Relaxed structures from a DFT study of these cases:
- a regular Si-Si bond with added H near the interface of SiO2 on Si(001) (model 3)
- a regular Si-Si bond near the interface of SiO2 on Si(001) (model 3)

They can include metastable forms and reference structures, such as a clean host or a free molecule. Learned potentials proposed many of the starting structures, and made any amorphous part.

A periodic cell (H7O69Si133, charge +2, net moment 1 μB), relaxed in r2SCAN:
209
Lattice="10.8886 0 0 0 10.8886 0 0.5359 0.1607 30.0152" pbc="T T T"
O 8.313 2.68 0.243
O 2.795 8.172 0.153
Si 4.374 4.085 0.607
Si 1.638 7.078 0.58
Si 3.917 9.294 0.611
Si 1.268 1.251 0.689
Si 7.234 1.54 0.745
Si 7.429 7.347 0.744
Si 9.112 9.072 0.718
Si 9.43 3.754 0.808
Si 2.804 5.392 1.849
Si 5.564 8.184 1.936
Si 2.815 0.015 1.963
Si 5.654 2.747 2.043
Si 8.307 5.497 1.958
Si 0.068 8.187 1.959
Si 8.286 10.819 2.089
Si 0.048 2.601 2.16
Si 4.206 6.744 3.248
Si 4.215 1.362 3.316
Si 1.477 4.069 3.314
Si 1.44 9.545 3.325
Si 6.966 4.14 3.376
Si 9.699 6.768 3.364
Si 6.828 9.542 3.398
Si 9.621 1.253 3.49
Si 2.839 8.135 4.637
Si 2.846 2.718 4.692
Si 0.15 5.415 4.735
Si 5.547 5.452 4.718
Si 8.268 8.146 4.692
Si 8.28 2.719 4.754
Si 0.131 10.826 4.808
Si 5.521 10.91 4.763
Si 1.491 1.353 6.08
Si 6.907 1.371 6.101
Si 4.202 4.076 6.066
Si 9.669 4.056 6.091
Si 1.508 6.795 6.06
Si 6.918 6.801 6.076
Si 4.165 9.498 6.056
Si 9.621 9.477 6.101
Si 2.854 5.438 7.449
Si 8.288 5.422 7.432
Si 11.013 8.128 7.438
Si 5.547 8.165 7.439
Si 2.829 10.864 7.444
Si 5.557 2.731 7.455
Si 11.018 2.694 7.465
Si 8.277 10.879 7.454
Si 9.645 1.338 8.828
Si 4.192 1.356 8.778
Si 1.499 4.059 8.8
Si 6.936 4.075 8.812
Si 4.211 6.798 8.822
Si 9.658 6.769 8.789
Si 1.466 9.503 8.801
Si 6.902 9.528 8.804
Si 8.277 8.133 10.123
Si 2.867 2.709 10.171
Si 8.283 2.71 10.196
Si 5.588 5.436 10.182
Si 11.019 5.407 10.151
Si 2.833 8.163 10.182
Si 5.538 10.912 10.154
Si 11.009 10.854 10.185
Si 1.514 1.334 11.515
Si 6.869 1.376 11.545
Si 4.238 4.069 11.542
Si 9.671 4.074 11.539
Si 1.49 6.747 11.517
Si 6.956 6.796 11.538
Si 9.614 9.471 11.498
Si 4.188 9.567 11.521
Si 10.948 8.057 12.836
Si 5.575 8.206 12.824
Si 8.206 10.823 12.816
Si 11.063 2.703 12.853
Si 2.9 5.433 12.9
Si 8.319 5.431 12.924
Si 2.85 10.905 12.947
Si 5.563 2.756 12.991
Si 9.593 1.321 14.048
Si 1.431 9.409 14.115
Si 1.561 4.034 14.242
Si 4.269 6.878 14.21
Si 9.659 6.755 14.347
Si 6.885 9.505 14.27
Si 4.21 1.382 14.38
Si 6.965 4.146 14.352
Si 10.841 10.713 15.326
Si 8.368 2.65 15.542
Si 2.802 8.156 15.533
Si 11.109 5.367 15.623
Si 5.748 5.743 15.654
Si 8.228 8.13 15.657
Si 5.577 10.881 15.693
Si 3.073 2.955 15.754
O 1 0.783 16.177
Si 10.074 3.643 16.826
Si 7.265 1.126 16.94
Si 4.226 4.609 16.886
Si 1.8 6.54 16.921
Si 3.981 9.623 16.895
Si 9.374 9.713 16.851
Si 0.823 2.025 17.173
O 2.341 2.55 17.252
Si 6.862 7.117 17.271
O 8.37 10.889 17.433
O 3.014 5.574 17.453
H 3.071 10.566 17.608
O 5.034 3.973 18.146
O 6.795 1.983 18.246
H 9.746 3.965 18.23
O 1.088 7.189 18.235
O 10.14 9.099 18.195
Si 5.352 8.546 18.398
H 0.343 10.98 18.362
O 0.341 1.046 18.585
Si 6.345 3.4 18.891
O 7.583 4.462 18.883
O 9.52 6.536 18.916
Si 10.636 7.717 18.949
Si 7.962 6.041 19.133
O 5.982 9.833 19.23
O 4.748 7.533 19.546
Si 10.925 1.259 20.277
O 5.895 3.126 20.4
O 11.045 8.168 20.447
O 0.741 2.66 20.499
O 9.346 1.236 20.57
O 4.65 0.811 20.728
O 7.709 6.303 20.725
Si 5.642 10.425 20.709
O 0.708 10.792 20.822
O 3.293 3.014 20.961
Si 4.737 2.356 21.22
Si 4.561 7.691 21.157
O 1.602 5.017 21.337
O 7.028 10.942 21.339
Si 10.915 9.43 21.444
Si 1.819 3.408 21.483
O 3.03 7.316 21.515
O 4.936 9.225 21.544
O 9.333 9.732 21.626
Si 8.57 0.269 21.662
O 5.509 6.686 21.981
Si 6.998 6.098 22.181
Si 2.324 6.1 22.312
O 6.963 4.542 22.648
O 5.196 2.509 22.764
O 0.75 9.16 22.84
O 1.46 2.818 22.938
O 8.732 0.955 23.096
O 3.45 5.24 23.092
O 1.314 6.68 23.42
O 7.712 6.952 23.354
Si 6.18 3.488 23.612
H 1.87 3.178 23.734
Si 0.644 8.031 23.997
O 10.002 7.711 24.292
Si 8.047 1.187 24.54
O 7.177 2.548 24.467
Si 3.875 5.095 24.639
O 5.299 4.345 24.663
Si 8.556 7.187 24.715
O 7.138 10.774 24.912
O 2.694 4.165 25.263
O 3.983 6.541 25.338
O 1.349 8.569 25.324
O 8.68 5.777 25.518
O 9.265 1.392 25.578
O 7.922 8.336 25.671
O 5.402 8.79 25.704
Si 6.843 9.521 25.911
H 2.812 10.567 25.86
O 0.723 2.649 26.136
Si 4.511 7.628 26.421
Si 2.137 9.411 26.457
Si 2.001 3.534 26.58
Si 10.131 2.208 26.663
O 9.343 3.588 27.004
Si 8.944 5.164 26.994
O 3.238 8.379 27.088
O 3.093 2.594 27.308
O 5.272 4.123 27.412
O 6.895 10.147 27.413
O 5.384 6.803 27.521
O 1.602 4.755 27.554
O 1.092 9.945 27.577
O 5.347 1.42 27.732
O 10.159 6.016 27.685
O 7.586 5.331 27.846
O 10.351 1.182 27.908
Si 4.538 2.793 27.994
Si 6 5.416 28.089
Si 6.127 0.204 28.474
Si 0.56 5.506 28.527
Si 11.002 10.742 28.582
O 9.881 9.711 29.163
O 1.368 6.698 29.268
H 7.67 7.272 29.329
O 5.076 10.17 29.297
O 7.197 0.898 29.467
O 4.372 3.087 29.587
O 10.9 4.43 29.598
H 2.309 2.318 29.672
O 5.734 5.333 29.699
O 0.905 0.282 29.928

A periodic cell (H7O69Si133, charge +1), relaxed in r2SCAN:
209
Lattice="10.8886 0 0 0 10.8886 0 0.5359 0.1607 30.0152" pbc="T T T"
O 2.817 8.197 0.145
O 8.325 2.71 0.239
Si 4.404 4.111 0.627
Si 1.661 7.106 0.595
Si 3.936 9.32 0.616
Si 1.291 1.291 0.708
Si 9.144 9.102 0.737
Si 7.255 1.568 0.764
Si 9.439 3.781 0.821
Si 7.457 7.382 0.758
Si 2.824 5.416 1.838
Si 5.583 8.215 1.932
Si 2.837 0.04 1.96
Si 5.682 2.776 2.049
Si 8.329 5.524 1.958
Si 0.097 8.212 1.96
Si 8.307 10.85 2.089
Si 0.052 2.627 2.167
Si 4.235 1.39 3.319
Si 1.496 4.094 3.313
Si 4.228 6.768 3.251
Si 1.463 9.573 3.336
Si 6.991 4.169 3.389
Si 9.721 6.795 3.367
Si 6.847 9.57 3.399
Si 9.64 1.272 3.508
Si 2.86 8.159 4.624
Si 2.864 2.744 4.682
Si 8.301 2.743 4.748
Si 0.17 5.439 4.727
Si 5.565 5.475 4.712
Si 8.286 8.172 4.679
Si 5.54 0.046 4.755
Si 0.154 10.852 4.807
Si 1.515 1.38 6.082
Si 6.924 1.397 6.099
Si 4.217 4.1 6.065
Si 9.689 4.08 6.088
Si 1.528 6.821 6.054
Si 6.937 6.828 6.072
Si 4.182 9.522 6.051
Si 9.637 9.5 6.099
Si 5.572 2.753 7.443
Si 8.306 5.447 7.417
Si 2.869 5.463 7.434
Si 0.138 8.15 7.424
Si 5.566 8.191 7.425
Si 2.852 10.889 7.431
Si 8.293 10.903 7.44
Si 0.147 2.72 7.452
Si 4.216 1.376 8.777
Si 9.659 1.364 8.816
Si 1.513 4.085 8.792
Si 6.952 4.099 8.8
Si 4.227 6.825 8.809
Si 9.675 6.79 8.782
Si 1.48 9.529 8.785
Si 6.917 9.553 8.797
Si 11.031 5.426 10.142
Si 8.291 8.156 10.106
Si 2.88 2.731 10.152
Si 8.297 2.735 10.178
Si 5.603 5.461 10.159
Si 2.845 8.19 10.159
Si 5.562 10.936 10.154
Si 11.023 10.879 10.162
Si 1.523 1.358 11.498
Si 6.901 1.4 11.547
Si 4.253 4.09 11.517
Si 9.678 4.094 11.533
Si 1.508 6.772 11.499
Si 6.967 6.818 11.521
Si 9.631 9.497 11.477
Si 4.197 9.588 11.509
Si 11.078 2.724 12.842
Si 10.95 8.073 12.808
Si 5.586 8.228 12.803
Si 8.248 10.845 12.819
Si 2.921 5.457 12.87
Si 8.322 5.454 12.91
Si 2.856 10.933 12.929
Si 5.573 2.783 12.968
Si 9.631 1.346 14.08
Si 1.438 9.419 14.09
Si 1.569 4.074 14.21
Si 4.288 6.891 14.188
Si 6.894 9.529 14.245
Si 6.963 4.169 14.338
Si 9.655 6.792 14.327
Si 4.212 1.419 14.36
Si 10.813 10.658 15.342
Si 8.35 2.665 15.53
Si 2.803 8.152 15.503
Si 11.108 5.401 15.582
Si 8.23 8.171 15.643
Si 3.063 3.001 15.725
Si 5.758 5.765 15.654
Si 5.589 10.911 15.659
O 1.104 0.726 16.232
H 1.893 0.231 16.567
Si 10.077 3.662 16.748
Si 4.023 9.604 16.844
Si 7.255 1.142 16.943
Si 4.223 4.636 16.875
Si 1.786 6.556 16.906
Si 9.357 9.719 16.915
O 2.334 2.554 17.207
Si 0.792 2.073 17.295
Si 6.888 7.131 17.272
O 3.003 5.594 17.438
O 8.345 10.901 17.444
H 3.075 10.564 17.53
O 5.011 3.989 18.14
O 6.749 1.987 18.239
H 9.757 3.978 18.157
O 1.074 7.209 18.212
O 10.004 8.993 18.228
Si 5.362 8.547 18.407
O 11.189 1.252 18.58
Si 6.31 3.402 18.896
O 7.559 4.449 18.883
O 9.55 6.432 18.928
Si 10.611 7.668 18.963
Si 7.975 6.016 19.138
O 5.963 9.839 19.238
O 4.74 7.528 19.533
Si 10.908 1.237 20.183
O 5.846 3.135 20.399
O 9.318 1.174 20.516
O 11.025 8.112 20.456
O 0.668 2.599 20.713
O 7.713 6.307 20.72
Si 5.638 10.411 20.734
O 0.69 10.756 20.739
O 4.659 0.803 20.757
O 3.256 2.972 21.013
Si 4.546 7.67 21.15
Si 4.716 2.35 21.248
O 1.581 4.963 21.427
Si 10.924 9.422 21.407
O 7.03 10.888 21.37
O 3.024 7.263 21.492
O 4.905 9.207 21.539
Si 8.585 0.243 21.645
Si 1.79 3.348 21.601
O 9.344 9.701 21.645
O 5.516 6.684 21.969
Si 7.007 6.105 22.18
Si 2.328 6.072 22.343
O 6.978 4.547 22.636
O 5.211 2.516 22.779
O 0.788 9.158 22.796
O 8.748 0.956 23.071
O 1.55 2.811 23.098
O 3.483 5.248 23.119
O 7.716 6.962 23.354
O 1.349 6.694 23.456
Si 6.207 3.495 23.614
H 1.988 3.227 23.85
Si 0.664 8.061 23.978
O 10.016 7.741 24.258
Si 8.091 1.2 24.522
O 7.215 2.56 24.456
O 5.342 4.36 24.673
Si 3.921 5.117 24.663
Si 8.579 7.21 24.705
O 7.179 10.796 24.92
O 2.745 4.198 25.309
O 4.04 6.571 25.338
O 1.351 8.621 25.306
O 9.319 1.422 25.546
O 8.718 5.803 25.51
O 7.947 8.355 25.667
O 5.431 8.826 25.725
Si 6.879 9.548 25.924
H 2.837 10.595 25.858
O 0.757 2.687 26.164
Si 4.539 7.659 26.433
Si 2.15 9.443 26.449
Si 2.037 3.561 26.618
Si 10.157 2.234 26.658
O 9.354 3.608 26.99
Si 8.97 5.187 26.989
O 3.246 8.399 27.071
O 3.124 2.61 27.335
O 5.293 4.152 27.42
O 6.935 10.174 27.424
O 5.401 6.833 27.539
O 1.641 4.784 27.587
O 1.107 9.976 27.568
O 5.387 1.445 27.731
O 10.189 6.03 27.679
O 7.607 5.366 27.831
O 10.357 1.2 27.897
Si 4.576 2.814 28.011
Si 6.024 5.444 28.101
Si 6.157 0.227 28.486
Si 0.581 5.532 28.547
Si 11.024 10.772 28.585
O 9.915 9.741 29.177
O 1.375 6.732 29.283
H 7.705 7.306 29.34
O 5.096 10.191 29.291
O 7.217 0.92 29.484
O 4.422 3.103 29.6
O 10.912 4.452 29.604
H 2.344 2.381 29.717
O 5.768 5.355 29.708
O 0.946 0.333 29.908

A periodic cell (H7O69Si133, charge +1), relaxed in r2SCAN:
209
Lattice="10.8886 0 0 0 10.8886 0 0.5359 0.1607 30.0152" pbc="T T T"
O 2.818 8.195 0.15
O 8.324 2.708 0.241
Si 4.402 4.107 0.626
Si 1.663 7.103 0.601
Si 3.939 9.316 0.621
Si 1.294 1.283 0.712
Si 9.144 9.098 0.743
Si 7.254 1.564 0.766
Si 9.438 3.777 0.826
Si 7.455 7.378 0.765
Si 2.823 5.412 1.843
Si 5.581 8.21 1.94
Si 2.839 0.037 1.967
Si 5.678 2.771 2.05
Si 8.327 5.52 1.964
Si 0.095 8.208 1.966
Si 8.303 10.845 2.092
Si 0.049 2.618 2.169
Si 4.232 1.389 3.326
Si 1.491 4.089 3.317
Si 4.223 6.764 3.258
Si 1.459 9.571 3.342
Si 6.984 4.165 3.394
Si 9.717 6.792 3.374
Si 6.843 9.568 3.406
Si 9.633 1.269 3.513
Si 2.854 8.155 4.632
Si 2.858 2.741 4.689
Si 0.164 5.434 4.733
Si 5.559 5.471 4.718
Si 8.281 8.169 4.687
Si 5.534 0.043 4.763
Si 8.293 2.74 4.755
Si 0.146 10.85 4.813
Si 1.503 1.379 6.088
Si 6.915 1.396 6.108
Si 4.209 4.098 6.074
Si 9.681 4.079 6.095
Si 1.52 6.818 6.063
Si 6.93 6.826 6.078
Si 4.174 9.521 6.059
Si 9.629 9.498 6.108
Si 8.297 5.445 7.425
Si 2.86 5.461 7.445
Si 11.018 8.148 7.434
Si 5.557 8.188 7.433
Si 2.837 10.888 7.437
Si 0.139 2.72 7.462
Si 5.561 2.751 7.452
Si 8.282 10.9 7.45
Si 4.195 1.378 8.781
Si 9.648 1.364 8.824
Si 1.502 4.086 8.806
Si 6.94 4.1 8.808
Si 4.216 6.824 8.819
Si 9.664 6.788 8.791
Si 1.469 9.528 8.797
Si 6.904 9.551 8.809
Si 8.282 8.152 10.118
Si 2.868 2.732 10.168
Si 8.285 2.736 10.186
Si 11.02 5.428 10.157
Si 5.589 5.459 10.171
Si 2.835 8.187 10.172
Si 5.534 10.933 10.154
Si 11.01 10.88 10.171
Si 1.505 1.36 11.511
Si 6.867 1.403 11.535
Si 4.238 4.097 11.538
Si 9.668 4.091 11.545
Si 1.497 6.775 11.517
Si 6.954 6.815 11.533
Si 9.62 9.496 11.487
Si 4.175 9.592 11.527
Si 10.953 8.089 12.829
Si 5.568 8.223 12.814
Si 8.206 10.847 12.794
Si 11.061 2.722 12.861
Si 8.309 5.449 12.923
Si 2.9 5.456 12.898
Si 5.556 2.775 12.98
Si 2.821 10.928 12.95
Si 9.585 1.322 14.049
Si 1.408 9.433 14.147
Si 1.558 4.063 14.244
Si 4.271 6.901 14.211
Si 6.884 9.534 14.244
Si 9.662 6.784 14.323
Si 4.17 1.429 14.365
Si 6.953 4.156 14.354
Si 10.86 10.785 15.385
Si 8.416 2.694 15.533
Si 2.813 8.189 15.538
Si 11.095 5.4 15.605
Si 8.244 8.176 15.627
Si 5.536 10.898 15.639
Si 5.748 5.759 15.659
Si 3.043 2.983 15.777
O 1.054 0.885 16.106
Si 7.152 1.242 16.846
Si 10.13 3.655 16.822
Si 4.197 4.649 16.891
Si 1.778 6.583 16.903
Si 3.998 9.646 16.921
Si 9.429 9.689 16.889
Si 0.83 2.001 17.262
O 2.348 2.587 17.271
Si 6.918 7.115 17.256
O 2.991 5.624 17.45
O 8.195 10.832 17.566
H 3.107 10.584 17.659
O 6.691 2.016 18.197
O 4.988 4.046 18.181
H 9.709 4.013 18.187
O 1.057 7.258 18.199
O 9.937 9 18.279
H 7.673 10.431 18.311
Si 5.408 8.533 18.374
O 11.181 1.178 18.549
Si 6.289 3.434 18.898
O 7.556 4.452 18.887
O 9.561 6.432 18.959
Si 10.609 7.675 18.987
Si 7.986 6.014 19.144
O 6.134 9.805 19.221
O 4.794 7.532 19.52
Si 10.943 1.217 20.149
O 5.868 3.129 20.404
O 9.35 1.154 20.507
O 11.04 8.12 20.473
O 4.723 0.784 20.698
O 0.699 2.592 20.656
O 7.719 6.296 20.729
Si 5.708 10.399 20.712
O 0.726 10.758 20.761
O 3.278 2.925 21.018
Si 4.576 7.664 21.131
Si 4.744 2.321 21.238
O 1.627 4.954 21.379
Si 10.963 9.427 21.431
O 7.082 10.888 21.369
O 3.051 7.264 21.47
O 4.95 9.205 21.496
Si 1.806 3.336 21.566
Si 8.634 0.252 21.667
O 9.384 9.708 21.685
O 5.528 6.682 21.972
Si 7.014 6.091 22.188
Si 2.353 6.063 22.311
O 6.972 4.533 22.643
O 5.243 2.468 22.77
O 0.827 9.152 22.818
O 8.774 0.984 23.081
O 1.525 2.822 23.064
O 3.499 5.241 23.102
O 1.361 6.674 23.42
O 7.719 6.946 23.364
Si 6.208 3.471 23.616
H 1.948 3.24 23.823
Si 0.681 8.03 23.976
O 10.029 7.713 24.236
Si 8.104 1.2 24.535
O 7.221 2.554 24.472
O 5.324 4.322 24.668
Si 3.919 5.107 24.652
Si 8.593 7.197 24.707
O 7.2 10.784 24.912
O 2.727 4.211 25.297
O 4.059 6.561 25.325
O 1.357 8.558 25.323
O 8.727 5.793 25.517
O 9.326 1.413 25.564
O 7.974 8.353 25.666
O 5.453 8.811 25.713
H 2.818 10.564 25.828
Si 6.896 9.54 25.921
O 0.763 2.683 26.163
Si 4.557 7.648 26.424
Si 2.151 9.413 26.446
Si 2.041 3.562 26.613
Si 10.169 2.227 26.671
O 9.364 3.6 27.002
Si 8.981 5.18 26.998
O 3.268 8.39 27.066
O 3.139 2.612 27.314
O 5.313 4.143 27.418
O 6.94 10.17 27.419
O 5.417 6.823 27.53
O 1.648 4.774 27.596
O 1.112 9.953 27.565
O 5.388 1.436 27.732
O 10.201 6.026 27.68
O 7.62 5.36 27.842
O 10.379 1.192 27.905
Si 4.584 2.81 28.006
Si 6.035 5.436 28.104
Si 6.162 0.22 28.487
Si 0.589 5.527 28.554
Si 11.039 10.756 28.588
O 9.922 9.733 29.181
O 1.383 6.729 29.286
H 7.702 7.304 29.347
O 5.104 10.182 29.295
O 7.222 0.916 29.481
O 4.418 3.104 29.593
O 10.912 4.451 29.611
H 2.341 2.376 29.719
O 5.768 5.351 29.708
O 0.968 0.313 29.907

A periodic cell (H7O69Si133, charge +1), relaxed in r2SCAN:
209
Lattice="10.8886 0 0 0 10.8886 0 0.5359 0.1607 30.0152" pbc="T T T"
O 8.319 2.696 0.239
O 2.809 8.182 0.152
Si 4.386 4.1 0.632
Si 1.654 7.09 0.602
Si 3.926 9.305 0.629
Si 1.284 1.272 0.716
Si 9.131 9.088 0.745
Si 7.244 1.557 0.765
Si 9.435 3.766 0.822
Si 7.446 7.368 0.766
Si 2.813 5.405 1.851
Si 5.574 8.201 1.942
Si 2.83 0.026 1.972
Si 5.671 2.764 2.049
Si 8.324 5.51 1.961
Si 0.086 8.198 1.964
Si 8.294 10.838 2.092
Si 0.045 2.614 2.17
Si 4.228 1.378 3.327
Si 1.487 4.08 3.323
Si 4.219 6.755 3.261
Si 1.453 9.558 3.343
Si 6.982 4.156 3.391
Si 9.713 6.781 3.373
Si 6.839 9.558 3.408
Si 9.63 1.26 3.511
Si 2.852 8.147 4.634
Si 2.857 2.731 4.691
Si 0.162 5.427 4.737
Si 5.559 5.462 4.718
Si 8.28 8.16 4.687
Si 5.533 0.035 4.765
Si 8.292 2.731 4.753
Si 0.144 10.841 4.811
Si 1.504 1.367 6.088
Si 6.918 1.386 6.108
Si 4.212 4.088 6.073
Si 9.681 4.068 6.097
Si 1.521 6.809 6.064
Si 6.93 6.816 6.079
Si 4.174 9.511 6.061
Si 9.632 9.489 6.106
Si 8.299 5.436 7.426
Si 2.866 5.452 7.444
Si 0.133 8.141 7.433
Si 5.561 8.179 7.434
Si 2.84 10.878 7.439
Si 8.289 10.892 7.448
Si 0.142 2.708 7.462
Si 5.566 2.743 7.452
Si 4.204 1.367 8.78
Si 9.656 1.351 8.827
Si 1.51 4.074 8.801
Si 6.946 4.088 8.812
Si 4.223 6.812 8.821
Si 9.669 6.781 8.789
Si 1.475 9.517 8.8
Si 6.914 9.543 8.804
Si 11.029 5.42 10.146
Si 8.289 8.147 10.116
Si 5.55 10.925 10.149
Si 2.878 2.723 10.165
Si 8.294 2.724 10.188
Si 5.599 5.45 10.176
Si 2.844 8.177 10.174
Si 11.019 10.868 10.179
Si 1.525 1.348 11.512
Si 6.881 1.389 11.542
Si 4.248 4.082 11.539
Si 9.681 4.087 11.536
Si 1.501 6.761 11.513
Si 6.967 6.81 11.534
Si 9.625 9.485 11.494
Si 4.199 9.58 11.518
Si 11.073 2.717 12.847
Si 10.959 8.072 12.83
Si 5.586 8.219 12.818
Si 8.218 10.837 12.811
Si 2.911 5.447 12.893
Si 8.329 5.445 12.917
Si 2.861 10.919 12.941
Si 5.573 2.769 12.984
Si 9.605 1.333 14.046
Si 1.441 9.423 14.112
Si 1.571 4.048 14.237
Si 4.279 6.891 14.205
Si 6.975 4.16 14.346
Si 9.669 6.77 14.34
Si 6.894 9.518 14.265
Si 4.22 1.397 14.375
Si 10.851 10.726 15.323
Si 8.377 2.664 15.536
Si 2.812 8.17 15.528
Si 11.119 5.383 15.617
Si 5.758 5.755 15.65
Si 3.083 2.97 15.748
Si 8.238 8.143 15.652
Si 5.588 10.895 15.689
O 1.01 0.79 16.187
Si 10.082 3.659 16.819
Si 9.382 9.727 16.845
Si 7.276 1.141 16.934
Si 4.235 4.623 16.881
Si 1.81 6.554 16.914
Si 3.993 9.636 16.893
Si 0.833 2.044 17.165
O 2.352 2.565 17.252
Si 6.872 7.13 17.268
O 8.38 10.904 17.435
O 3.024 5.588 17.454
H 3.085 10.575 17.615
O 5.041 3.987 18.147
O 6.806 1.997 18.245
H 9.757 3.976 18.225
O 1.097 7.202 18.232
O 10.145 9.113 18.195
H 0.337 0.116 18.355
Si 5.362 8.557 18.395
O 0.347 1.068 18.588
Si 6.353 3.413 18.887
O 7.591 4.476 18.888
O 9.53 6.548 18.921
Si 10.645 7.731 18.943
Si 7.97 6.057 19.133
O 5.994 9.841 19.234
O 4.758 7.546 19.549
Si 10.934 1.273 20.277
O 5.904 3.136 20.398
O 11.056 8.181 20.443
O 0.752 2.671 20.512
O 9.356 1.25 20.576
O 4.661 0.821 20.731
O 7.721 6.316 20.729
Si 5.653 10.434 20.71
O 0.717 10.805 20.822
O 3.305 3.023 20.967
Si 4.751 2.367 21.221
Si 4.573 7.702 21.158
O 1.616 5.027 21.346
O 7.039 10.954 21.342
Si 10.925 9.441 21.441
Si 1.832 3.419 21.493
O 3.043 7.326 21.52
O 4.947 9.236 21.549
O 9.344 9.742 21.624
Si 8.58 0.28 21.666
O 5.521 6.698 21.984
Si 7.011 6.111 22.185
Si 2.336 6.112 22.32
O 6.974 4.554 22.649
O 5.21 2.52 22.764
O 0.761 9.172 22.837
O 1.478 2.831 22.949
O 8.743 0.96 23.102
O 3.46 5.253 23.103
O 1.321 6.695 23.421
O 7.723 6.963 23.36
Si 6.192 3.499 23.615
H 1.879 3.197 23.747
Si 0.654 8.048 24
O 10.01 7.731 24.29
Si 8.062 1.198 24.549
O 7.191 2.559 24.465
O 5.31 4.355 24.664
Si 3.886 5.107 24.652
Si 8.567 7.202 24.724
O 7.15 10.787 24.92
O 2.705 4.177 25.272
O 4 6.555 25.341
O 1.363 8.587 25.32
O 8.7 5.794 25.525
O 9.283 1.409 25.578
O 7.933 8.354 25.675
O 5.414 8.803 25.713
Si 6.853 9.537 25.928
H 2.825 10.577 25.866
O 0.737 2.664 26.145
Si 4.523 7.64 26.433
Si 2.145 9.425 26.466
Si 2.014 3.549 26.597
Si 10.144 2.222 26.674
O 9.352 3.602 27.001
Si 8.959 5.179 27.006
O 3.244 8.387 27.088
O 3.109 2.61 27.317
O 5.284 4.136 27.416
O 6.905 10.165 27.423
O 5.396 6.813 27.526
O 1.613 4.774 27.56
O 1.092 9.959 27.572
O 5.358 1.431 27.737
O 10.175 6.027 27.692
O 7.595 5.347 27.845
O 10.359 1.191 27.91
Si 4.555 2.806 28.011
Si 6.011 5.427 28.105
Si 6.136 0.219 28.495
Si 0.573 5.518 28.549
Si 11.016 10.756 28.598
O 9.901 9.728 29.181
O 1.38 6.71 29.282
H 7.692 7.294 29.348
O 5.084 10.18 29.304
O 7.205 0.916 29.477
O 4.393 3.102 29.597
O 10.907 4.432 29.6
H 2.33 2.352 29.712
O 5.746 5.345 29.708
O 0.941 0.307 29.919
